Relaxed structures from a DFT study of C on Si's site near the interface of SiO2 on 4H-SiC(1-100)

They can include metastable forms and reference structures, such as a clean host or a free molecule. Learned potentials proposed many of the starting structures, and made any amorphous part.

A periodic cell (C81H4O69Si111, charge +2), relaxed in r2SCAN:
265
Lattice="12.3112 0 0 0 10.0772 0 -0.1149 0.7693 25.09" pbc="T T T"
C 4.589 7.197 0.149
Si 7.606 5.17 0.176
Si 4.515 5.286 0.176
C 7.743 7.075 0.194
C 1.47 7.185 0.233
H 3.02 10.036 0.169
Si 1.463 5.295 0.308
Si 10.725 5.147 0.353
C 10.721 7.039 0.379
Si 6.144 7.78 1.043
Si 6.076 2.7 1.138
Si 3.011 2.789 1.126
C 9.127 4.547 1.139
C 6.06 4.584 1.059
Si 3.038 7.769 1.115
Si 9.16 2.703 1.226
Si 12.273 2.655 1.151
C 12.28 4.54 1.175
C 3.019 4.682 1.191
Si 9.187 7.764 1.195
Si 12.26 7.765 1.175
C 3.024 9.637 1.195
C 12.211 9.643 1.19
C 6.146 9.663 1.159
C 9.166 9.659 1.179
Si 1.475 0.201 2.026
Si 4.574 0.211 2.014
C 1.507 2.093 2.03
C 4.534 2.11 2.015
Si 7.641 0.196 2.087
Si 10.698 0.191 2.085
C 7.609 2.093 2.079
C 10.719 2.086 2.071
Si 6.087 5.226 2.875
Si 9.146 5.219 2.918
Si 12.254 5.207 2.94
Si 3.025 5.26 2.945
C 3.031 7.147 2.918
C 6.122 7.124 2.856
C 12.254 7.107 2.941
C 9.168 7.115 2.958
Si 1.486 2.712 3.804
Si 4.549 2.719 3.798
Si 7.624 2.714 3.833
Si 10.712 2.708 3.825
C 1.486 4.601 3.84
C 4.565 4.61 3.821
C 7.61 4.603 3.828
C 10.695 4.596 3.817
Si 7.625 7.743 3.819
Si 10.712 7.739 3.824
Si 1.482 7.755 3.802
Si 4.58 7.762 3.775
C 1.472 9.642 3.814
C 4.572 9.649 3.807
C 7.638 9.63 3.855
C 10.704 9.626 3.851
Si 3.019 0.193 4.679
Si 6.097 0.194 4.708
Si 9.173 0.187 4.729
Si 12.249 0.191 4.701
C 3.018 2.088 4.698
C 6.086 2.092 4.713
C 9.172 2.085 4.726
C 12.253 2.086 4.702
Si 1.466 5.236 5.596
Si 4.563 5.239 5.59
Si 7.617 5.236 5.609
Si 10.695 5.231 5.583
C 1.47 7.128 5.592
C 4.566 7.132 5.584
C 7.613 7.126 5.627
C 10.698 7.12 5.606
Si 3.015 7.755 6.445
Si 3.006 2.709 6.455
Si 6.099 2.719 6.471
Si 9.177 2.706 6.491
Si 12.239 2.71 6.461
C 3.024 4.598 6.494
C 6.075 4.61 6.537
C 9.165 4.597 6.499
C 12.23 4.599 6.483
Si 9.165 7.749 6.492
Si 12.235 7.75 6.471
Si 6.075 7.755 6.512
C 3.014 9.643 6.47
C 6.097 9.64 6.498
C 9.175 9.636 6.513
C 12.242 9.634 6.484
C 1.46 2.083 7.342
C 4.556 2.103 7.337
Si 1.466 10.268 7.343
Si 4.554 10.272 7.338
C 7.631 2.084 7.378
C 10.721 2.09 7.396
Si 7.638 10.265 7.38
Si 10.718 10.268 7.384
Si 2.963 5.235 8.242
Si 12.209 5.231 8.244
C 2.984 7.117 8.226
Si 6.089 5.25 8.314
Si 9.181 5.23 8.264
C 9.159 7.122 8.282
C 12.215 7.119 8.26
C 6.054 7.132 8.367
Si 1.436 2.699 9.093
Si 4.552 2.664 9.088
Si 7.643 2.686 9.142
C 1.439 4.586 9.112
Si 1.442 7.75 9.096
C 1.462 9.636 9.13
C 4.548 9.651 9.11
Si 10.727 2.708 9.174
C 7.633 4.584 9.162
C 10.703 4.603 9.213
Si 10.695 7.75 9.172
Si 4.451 7.78 9.189
Si 7.643 7.757 9.187
C 7.647 9.633 9.172
C 10.728 9.635 9.173
C 4.532 4.638 9.3
C 3.005 2.06 9.882
C 6.076 2.067 10.001
C 9.18 2.066 10.028
Si 6.086 10.209 10.024
Si 3.012 10.26 9.963
C -0.039 2.102 10.102
Si 9.2 10.261 10.052
Si 12.259 10.275 10.07
C 4.359 5.012 10.713
Si 1.466 5.241 10.841
Si 7.792 5.264 10.859
C 1.506 7.121 10.88
Si 10.767 5.252 11.008
C 7.76 7.118 10.973
C 10.737 7.143 10.983
C 3.18 4.641 11.527
Si 3.155 7.773 11.47
Si 3.049 2.668 11.567
C 5.502 5.568 11.558
C 3.057 9.606 11.728
Si 6.058 2.648 11.758
Si 9.23 2.625 11.796
C 9.193 4.51 11.838
Si -0.016 7.782 11.797
C 6.077 9.498 11.79
C 9.231 9.681 11.848
Si -0.01 2.755 11.916
C 0.013 4.65 11.918
Si 9.248 7.819 11.904
C -0.014 9.641 11.869
Si 6.254 7.517 11.98
C 6.321 4.551 12.061
C 1.632 2.098 12.635
C 4.504 2.073 12.585
C 7.606 2.055 12.632
C 10.755 2.077 12.729
Si 1.571 10.238 12.671
Si 4.56 10.226 12.657
Si 7.638 10.23 12.684
O 3.682 6.978 12.848
Si 10.78 10.284 12.814
O 8.914 4.853 13.238
Si 3.215 5.44 13.247
O 12.238 7.132 13.294
O 9.082 7.537 13.531
Si 0.204 5.552 13.586
O 6.529 7.362 13.592
Si 7.403 4.384 13.7
H 10.683 2.477 13.751
O 2.129 2.635 13.917
O 7.379 2.751 13.909
O 1.781 5.477 13.948
Si 3.781 2.83 14.108
H 4.542 9.803 14.069
O 4.132 4.457 14.159
O 7.642 9.662 14.209
O 1.767 9.751 14.191
Si 7.792 8.044 14.421
O 10.859 9.805 14.369
O 11.614 5.058 14.811
O 6.869 5.045 15.017
O 4.236 2.161 15.466
O 2.91 7.758 15.622
Si 1.838 8.995 15.627
O 0.321 8.486 15.908
Si 11.287 9.405 15.899
O 7.805 7.769 15.998
O 11.112 3.085 16.448
Si 11.408 4.673 16.38
O 5.141 6.414 16.397
Si 6.186 5.179 16.494
O 10.066 8.705 16.649
O 11.684 0.623 16.747
O 2.35 10.089 16.71
Si 4.055 7.542 16.784
Si 4.233 2.87 16.932
O 5.539 3.792 16.997
O 10.11 5.414 16.982
O 3 3.907 17.064
O 4.69 9.038 17.058
O 0.485 4.957 17.195
Si 8.637 8.349 17.318
Si 11.795 2.026 17.472
O 7.41 5.357 17.477
O 1.023 2.447 17.733
Si 3.644 10.147 17.705
O 4.207 1.58 17.905
Si 1.597 3.957 17.864
O 7.831 9.613 17.978
Si 8.89 5.533 18.061
O 3.28 7.124 18.146
O 8.867 7.142 18.405
O 11.095 2.087 18.914
O 9.032 4.339 19.158
O 3.229 9.587 19.163
O 1.909 4.356 19.388
Si 3.359 8.002 19.523
Si 8.053 10.203 19.518
O 9.629 9.794 19.625
O 7.932 1.787 19.781
O 4.843 7.752 20.105
Si 8.628 3.236 20.324
O 11.711 8.136 20.323
O 2.103 7.592 20.425
Si 11.339 2.127 20.523
O 7.032 9.312 20.471
Si 10.709 9.359 20.744
Si 1.251 4.332 20.869
O 0.261 3.061 20.969
O 0.418 5.72 21.046
Si 0.632 7.328 21.045
O 11.594 10.691 21.048
O 9.966 2.754 21.102
Si 6.118 8.06 21.054
O 6.945 6.671 21.236
O 7.838 4.181 21.418
O 9.7 8.977 21.941
O 2.463 4.133 21.953
Si 7.816 5.643 22.156
O 9.248 6.43 22.359
O 5.469 8.339 22.506
O 0.624 7.888 22.551
Si 9.376 7.899 23.066
O 2.918 8.968 23.11
Si 2.744 4.502 23.497
Si 1.387 8.791 23.631
Si 4.459 8.928 23.595
O 7.309 5.46 23.706
O 0.744 10.302 23.683
O 4.946 10.494 23.734
O 4.089 5.417 23.764
O 7.621 0.905 23.855
O 10.467 0.875 23.888
O 1.45 5.41 23.908
O 7.993 8.253 23.898
H 10.661 5.488 24.038
O 10.646 8.133 24.056
Si 6.147 1.124 24.547
Si 11.959 1.039 24.554
Si 9.043 1.212 24.594
O 2.852 3.257 24.578
O -0.115 2.659 24.766
O 5.935 2.733 24.753
O 9.05 2.834 24.818

A periodic cell (C81H4O69Si111, charge +2), relaxed in r2SCAN:
265
Lattice="12.3112 0 0 0 10.0772 0 -0.1149 0.7693 25.09" pbc="T T T"
Si 7.627 5.151 0.166
Si 4.534 5.27 0.161
C 7.78 7.057 0.182
C 1.494 7.176 0.237
C 4.618 7.184 0.15
H 3.041 10.023 0.171
Si 10.752 5.126 0.334
Si 1.486 5.286 0.302
C 10.744 7.019 0.354
C 6.083 4.57 1.048
Si 6.103 2.684 1.131
Si 3.032 2.777 1.111
C 9.158 4.533 1.127
Si 3.063 7.758 1.126
Si 6.167 7.771 1.058
Si 12.299 2.644 1.153
Si 9.19 2.687 1.223
C -0.006 4.532 1.172
C 3.04 4.67 1.18
Si 9.219 7.767 1.208
Si 12.291 7.764 1.183
C 3.05 9.624 1.196
C 6.177 9.649 1.157
C 9.2 9.649 1.176
C 12.238 9.636 1.19
Si 1.505 0.19 2.036
Si 4.599 0.197 2.016
C 1.533 2.082 2.028
C 4.557 2.095 2.002
Si 7.67 0.185 2.087
Si 10.731 0.184 2.094
C 7.639 2.079 2.068
C 10.749 2.077 2.074
Si 3.049 5.245 2.936
Si 6.118 5.211 2.863
Si 9.189 5.206 2.908
Si 12.281 5.197 2.94
C 3.058 7.132 2.918
C 6.156 7.109 2.854
C 9.213 7.101 2.946
C 12.285 7.096 2.94
Si 1.513 2.697 3.809
Si 4.575 2.699 3.789
Si 7.66 2.697 3.825
Si 10.746 2.697 3.834
C 1.513 4.588 3.834
C 4.59 4.591 3.795
C 7.65 4.586 3.799
C 10.731 4.586 3.821
Si 1.518 7.743 3.82
Si 4.607 7.745 3.779
Si 7.666 7.732 3.813
Si 10.753 7.731 3.84
C 1.502 9.628 3.821
C 4.6 9.631 3.803
C 7.675 9.616 3.848
C 10.74 9.617 3.855
Si 3.053 0.171 4.693
Si 6.128 0.175 4.705
Si 9.208 0.178 4.735
Si 12.284 0.18 4.723
C 3.046 2.066 4.692
C 6.117 2.068 4.686
C 9.204 2.075 4.722
C 12.285 2.077 4.715
Si 1.488 5.222 5.601
Si 4.591 5.219 5.564
Si 7.678 5.221 5.575
Si 10.738 5.221 5.6
C 1.51 7.112 5.609
C 4.601 7.113 5.575
C 7.673 7.108 5.595
C 10.748 7.111 5.614
C 6.122 4.571 6.437
Si 3.038 2.68 6.46
Si 6.13 2.681 6.451
Si 9.211 2.7 6.494
Si 12.276 2.701 6.487
C 3.049 4.573 6.455
C 9.205 4.591 6.492
C 12.27 4.592 6.51
Si -0.031 7.741 6.506
Si 3.06 7.73 6.477
Si 6.136 7.733 6.473
Si 9.212 7.742 6.495
C -0.029 9.627 6.503
C 3.044 9.613 6.481
C 6.138 9.614 6.484
C 9.216 9.629 6.509
C 4.587 2.027 7.301
C 1.5 2.073 7.364
C 7.663 2.075 7.36
C 10.75 2.088 7.406
Si 4.592 10.203 7.36
Si 1.506 10.255 7.378
Si 7.676 10.258 7.375
Si 10.753 10.266 7.401
Si 3.013 5.219 8.244
Si 6.153 5.223 8.208
Si 9.209 5.231 8.271
Si 12.258 5.228 8.295
C -0.035 7.119 8.299
C 3.057 7.097 8.277
C 6.152 7.099 8.258
C 9.214 7.123 8.277
C 4.587 4.49 8.87
Si 4.59 2.647 9.056
Si 1.492 2.687 9.134
Si 7.66 2.703 9.127
C 7.644 4.592 9.106
Si 10.752 2.717 9.193
C 1.503 4.58 9.162
C 10.723 4.61 9.225
Si 4.62 7.637 9.171
Si 1.512 7.751 9.158
Si 7.686 7.759 9.158
Si 10.734 7.757 9.195
C 4.599 9.548 9.157
C 1.505 9.631 9.162
C 7.682 9.639 9.152
C 10.758 9.644 9.185
C 3.064 2.037 9.919
C 6.097 2.064 9.961
C 9.192 2.093 10.036
Si 3.065 10.206 10.021
Si 6.128 10.242 10.008
C -0.01 2.102 10.113
Si -0.021 10.277 10.095
Si 9.22 10.286 10.057
Si 7.592 5.284 10.833
Si 1.562 5.275 10.913
C 1.53 7.147 10.938
C 7.696 7.158 10.942
Si 10.719 5.277 11.026
C 10.721 7.168 11.01
C 4.689 6.878 11.05
C 4.683 5.358 11.403
Si 3.114 2.732 11.604
Si 6.007 2.707 11.702
C 3.301 4.695 11.678
Si 9.198 2.711 11.807
C 9.062 4.588 11.776
C 6.003 4.654 11.789
Si 3.104 7.682 11.803
Si -0.022 7.782 11.83
C 3.098 9.55 11.799
C 6.129 9.651 11.772
C 9.221 9.723 11.848
Si 0.001 2.773 11.923
C 0.002 4.664 11.915
Si 6.204 7.774 11.869
Si 9.191 7.843 11.895
C -0.009 9.647 11.897
C 1.656 2.103 12.629
C 4.523 2.075 12.617
C 7.561 2.167 12.608
C 10.739 2.122 12.721
Si 1.588 10.241 12.693
Si 4.6 10.261 12.677
Si 7.638 10.347 12.676
Si 10.765 10.32 12.808
O 8.599 5.002 13.127
O 3.269 6.975 13.288
O -0.033 7.108 13.323
Si 3.056 5.378 13.494
O 6.418 7.484 13.488
O 8.997 7.59 13.524
Si 7.086 4.495 13.558
Si 0.105 5.507 13.611
H 10.684 2.509 13.75
O 2.137 2.539 13.949
O 7.23 2.879 13.858
O 1.602 5.205 14.137
H 4.632 9.807 14.08
Si 3.776 2.764 14.158
O 7.607 9.744 14.191
O 1.748 9.767 14.228
O 4.041 4.399 14.325
Si 7.682 8.114 14.365
O 10.816 9.853 14.371
O 11.404 5.077 14.783
O 6.592 5.155 14.893
O 4.216 2.083 15.52
Si 1.764 9.034 15.679
O 2.796 7.774 15.752
O 7.659 7.826 15.947
O 0.24 8.539 15.936
Si 11.189 9.427 15.902
Si 11.332 4.69 16.363
Si 6.088 5.191 16.439
O 11.016 3.105 16.451
O 5.057 6.439 16.49
O 9.959 8.682 16.601
O 11.525 0.629 16.804
O 2.271 10.13 16.768
Si 3.972 7.561 16.867
Si 4.189 2.856 16.954
O 5.478 3.804 16.995
O 2.945 3.883 17.07
O 0.449 4.953 17.116
O 10.113 5.47 17.057
O 4.609 9.057 17.133
O 7.423 5.295 17.28
Si 8.518 8.363 17.262
Si 11.697 2.049 17.476
O 0.934 2.448 17.712
Si 1.527 3.952 17.83
Si 3.566 10.175 17.762
O 4.148 1.6 17.975
Si 8.811 5.545 18.021
O 7.774 9.648 17.96
O 3.22 7.129 18.238
O 8.695 7.153 18.36
O 11.027 2.152 18.933
O 8.914 4.371 19.15
O 3.151 9.613 19.224
O 1.807 4.363 19.363
Si 8.019 10.216 19.497
Si 3.314 8.033 19.586
O 9.592 9.796 19.612
O 7.895 1.795 19.774
O 4.805 7.795 20.155
Si 8.57 3.25 20.31
O 11.688 8.157 20.349
Si 11.284 2.166 20.535
O 2.081 7.609 20.513
O 7.016 9.325 20.471
Si 10.675 9.382 20.733
Si 1.206 4.344 20.863
O 11.54 0.645 21.047
O 0.21 3.08 21.009
O 9.908 2.794 21.108
O 0.379 5.733 21.071
Si 0.596 7.339 21.081
Si 6.112 8.077 21.057
O 6.937 6.683 21.224
O 7.778 4.178 21.422
O 2.444 4.145 21.929
O 9.675 8.988 21.942
Si 7.793 5.642 22.139
O 9.236 6.422 22.347
O 5.513 8.339 22.536
O 0.584 7.893 22.594
Si 9.367 7.889 23.041
O 2.938 8.941 23.11
Si 2.747 4.499 23.473
Si 1.406 8.786 23.636
Si 4.478 8.922 23.602
O 4.098 5.411 23.748
O 7.306 5.464 23.697
O 0.782 10.304 23.689
O 4.956 10.49 23.743
O 7.647 0.89 23.855
O 10.499 0.865 23.886
O 1.462 5.413 23.9
O 8.004 8.248 23.913
H 10.697 5.48 24.014
O 10.62 8.141 24.06
Si 6.171 1.112 24.543
Si 11.989 1.037 24.553
Si 9.073 1.202 24.587
O 2.862 3.255 24.56
O 5.964 2.721 24.745
O -0.091 2.655 24.765
O 9.082 2.822 24.813

A periodic cell (C81H4O69Si111, charge +2), relaxed in r2SCAN:
265
Lattice="12.3112 0 0 0 10.0772 0 -0.1149 0.7693 25.09" pbc="T T T"
C 4.627 7.191 0.147
Si 7.624 5.144 0.159
Si 4.534 5.276 0.162
C 7.801 7.054 0.161
C 1.495 7.183 0.234
H 3.046 10.034 0.168
Si 10.747 5.119 0.335
Si 1.488 5.292 0.303
C 10.743 7.017 0.34
Si 6.101 2.692 1.134
Si 3.034 2.787 1.114
C 9.155 4.54 1.13
C 6.083 4.579 1.05
Si 3.064 7.77 1.131
Si 6.162 7.786 1.073
Si 9.187 2.693 1.225
Si 12.302 2.652 1.153
C -0.003 4.543 1.173
C 3.043 4.681 1.185
Si 9.217 7.79 1.222
Si 12.297 7.779 1.189
C 3.053 9.636 1.193
C 12.241 9.647 1.187
C 6.181 9.659 1.155
C 9.203 9.661 1.174
Si 1.507 0.203 2.04
Si 4.598 0.211 2.022
C 1.536 2.095 2.031
C 4.559 2.107 2.005
Si 7.668 0.199 2.094
Si 10.734 0.197 2.097
C 7.638 2.09 2.072
C 10.75 2.087 2.071
Si 6.114 5.22 2.873
Si 9.181 5.213 2.915
Si 12.287 5.206 2.947
Si 3.051 5.256 2.946
C 3.06 7.144 2.917
C 6.159 7.121 2.855
C 9.212 7.112 2.942
C 12.286 7.106 2.938
Si 1.518 2.713 3.817
Si 4.575 2.716 3.799
Si 7.654 2.711 3.833
Si 10.746 2.709 3.833
C 1.519 4.603 3.848
C 4.591 4.607 3.81
C 7.644 4.6 3.81
C 10.732 4.597 3.816
Si 7.664 7.747 3.825
Si 10.755 7.744 3.846
Si 1.52 7.756 3.827
Si 4.604 7.762 3.79
C 1.506 9.642 3.82
C 4.603 9.648 3.803
C 7.675 9.63 3.848
C 10.741 9.628 3.852
Si 3.053 0.193 4.703
Si 6.125 0.197 4.715
Si 9.208 0.19 4.739
Si 12.285 0.192 4.726
C 3.05 2.088 4.705
C 6.114 2.089 4.699
C 9.205 2.085 4.718
C 12.286 2.088 4.711
Si 1.511 5.232 5.627
Si 4.59 5.234 5.591
Si 7.654 5.231 5.6
Si 10.737 5.23 5.596
C 1.513 7.126 5.607
C 4.601 7.13 5.573
C 7.671 7.123 5.593
C 10.748 7.12 5.611
Si 3.044 2.711 6.479
Si 6.123 2.711 6.47
Si 9.21 2.711 6.493
Si 12.276 2.712 6.486
C 3.067 4.6 6.519
C 6.107 4.597 6.495
C 9.206 4.599 6.484
C 12.27 4.601 6.503
Si -0.029 7.749 6.509
Si 3.06 7.75 6.485
Si 6.133 7.754 6.479
Si 9.21 7.75 6.499
C -0.029 9.635 6.498
C 3.051 9.639 6.481
C 6.132 9.641 6.484
C 9.216 9.636 6.505
C 1.497 2.083 7.359
C 4.589 2.097 7.353
C 7.667 2.083 7.354
C 10.751 2.093 7.401
Si 1.506 10.267 7.379
Si 4.589 10.26 7.374
Si 7.673 10.269 7.377
Si 10.751 10.271 7.404
C 6.153 7.121 8.241
Si 3.057 5.234 8.315
Si 6.114 5.238 8.273
Si 9.208 5.234 8.262
Si 12.259 5.231 8.287
C -0.038 7.122 8.292
C 3.055 7.119 8.265
C 9.214 7.125 8.272
Si 1.487 2.697 9.128
Si 4.589 2.731 9.112
Si 7.662 2.707 9.121
C 1.491 4.586 9.149
C 7.658 4.592 9.091
C 4.595 9.582 9.134
C 7.683 9.638 9.146
Si 10.749 2.719 9.191
C 10.724 4.609 9.219
Si 1.513 7.75 9.158
Si 4.62 7.684 9.153
Si 7.678 7.756 9.156
Si 10.731 7.753 9.196
C 1.501 9.633 9.155
C 10.755 9.642 9.181
C 4.607 4.659 9.329
C 3.054 2.038 9.913
C 6.108 2.053 9.95
C 9.194 2.087 10.031
Si 3.062 10.218 10.013
Si 6.122 10.245 9.999
C -0.013 2.098 10.112
Si -0.024 10.272 10.093
Si 9.214 10.28 10.057
Si 7.602 5.249 10.818
Si 1.532 5.246 10.901
C 4.609 5.224 10.913
C 4.661 6.908 10.914
C 1.522 7.128 10.93
C 7.684 7.132 10.929
Si 10.71 5.266 11.025
C 10.713 7.156 11.005
Si 3.081 2.739 11.588
C 3.227 4.664 11.636
Si 6.021 2.703 11.672
C 6.059 4.595 11.725
Si 9.194 2.7 11.802
C 9.069 4.57 11.78
Si 3.129 7.654 11.765
Si 6.159 7.73 11.832
Si -0.023 7.763 11.825
C 3.09 9.539 11.778
C 6.117 9.626 11.753
C 9.211 9.704 11.844
Si -0.012 2.761 11.92
C -0.016 4.647 11.914
Si 9.169 7.822 11.888
C -0.016 9.631 11.888
C 1.654 2.075 12.643
C 4.519 2.069 12.581
C 7.559 2.138 12.624
C 10.733 2.095 12.723
Si 1.579 10.213 12.689
Si 4.59 10.255 12.653
Si 7.618 10.322 12.678
Si 10.755 10.295 12.808
O 8.581 4.986 13.114
O 3.337 6.946 13.24
O -0.035 7.096 13.319
Si 3.095 5.344 13.398
Si 7.023 4.511 13.481
O 6.391 7.457 13.458
O 8.977 7.569 13.515
Si 0.133 5.495 13.605
H 10.679 2.486 13.75
O 7.216 2.882 13.828
O 2.141 2.498 13.95
Si 3.789 2.754 14.132
O 1.642 5.202 14.085
H 4.619 9.813 14.061
O 1.738 9.721 14.216
O 7.58 9.71 14.187
O 4.055 4.378 14.288
Si 7.649 8.078 14.345
O 10.815 9.83 14.37
O 11.441 5.066 14.786
O 6.583 5.142 14.857
O 4.226 2.064 15.493
O 2.791 7.735 15.745
Si 1.762 8.996 15.669
O 7.642 7.799 15.932
O 0.235 8.514 15.942
Si 11.186 9.403 15.901
O 11.036 3.088 16.44
Si 11.356 4.674 16.36
Si 6.099 5.161 16.401
O 5.065 6.405 16.493
O 9.949 8.661 16.594
O 2.276 10.1 16.749
O 11.52 0.605 16.807
Si 4.206 2.829 16.929
Si 3.973 7.523 16.853
O 5.495 3.775 16.973
O 2.961 3.851 17.069
O 0.469 4.929 17.123
O 10.139 5.451 17.064
O 4.612 9.021 17.115
O 7.446 5.255 17.234
Si 8.503 8.337 17.241
Si 11.706 2.03 17.468
O 0.944 2.42 17.716
Si 3.575 10.148 17.735
Si 1.545 3.923 17.828
O 4.168 1.568 17.946
Si 8.815 5.522 17.997
O 7.769 9.625 17.951
O 3.225 7.105 18.235
O 8.68 7.128 18.342
O 11.031 2.146 18.924
O 8.906 4.358 19.142
O 3.161 9.597 19.205
O 1.82 4.339 19.364
Si 8.018 10.2 19.48
Si 3.317 8.019 19.572
O 9.593 9.783 19.603
O 7.894 1.779 19.762
O 4.803 7.782 20.16
Si 8.568 3.235 20.295
O 11.693 8.148 20.344
Si 11.285 2.161 20.524
O 2.087 7.61 20.512
O 7.022 9.312 20.465
Si 10.682 9.377 20.717
Si 1.211 4.334 20.858
O 0.207 3.077 21.01
Si 6.112 8.069 21.05
O 11.543 10.716 21.037
O 9.906 2.781 21.099
O 0.39 5.728 21.068
Si 0.604 7.335 21.075
O 6.938 6.675 21.226
O 7.778 4.162 21.417
O 2.443 4.14 21.933
O 9.687 8.982 21.935
Si 7.79 5.625 22.129
O 9.236 6.409 22.342
O 5.527 8.342 22.536
O 0.583 7.893 22.592
Si 9.37 7.877 23.018
O 2.944 8.941 23.109
Si 2.748 4.503 23.473
Si 1.41 8.79 23.628
Si 4.486 8.928 23.595
O 4.098 5.418 23.749
O 7.309 5.458 23.691
O 0.783 10.307 23.686
O 4.96 10.497 23.74
O 7.65 0.893 23.854
O 10.502 0.87 23.886
O 1.464 5.42 23.901
O 8.02 8.252 23.916
H 10.694 5.478 24.014
O 10.605 8.143 24.066
Si 11.993 1.046 24.55
Si 6.173 1.121 24.541
Si 9.075 1.212 24.583
O 2.864 3.263 24.563
O 5.966 2.729 24.746
O -0.088 2.663 24.764
O 9.08 2.831 24.812
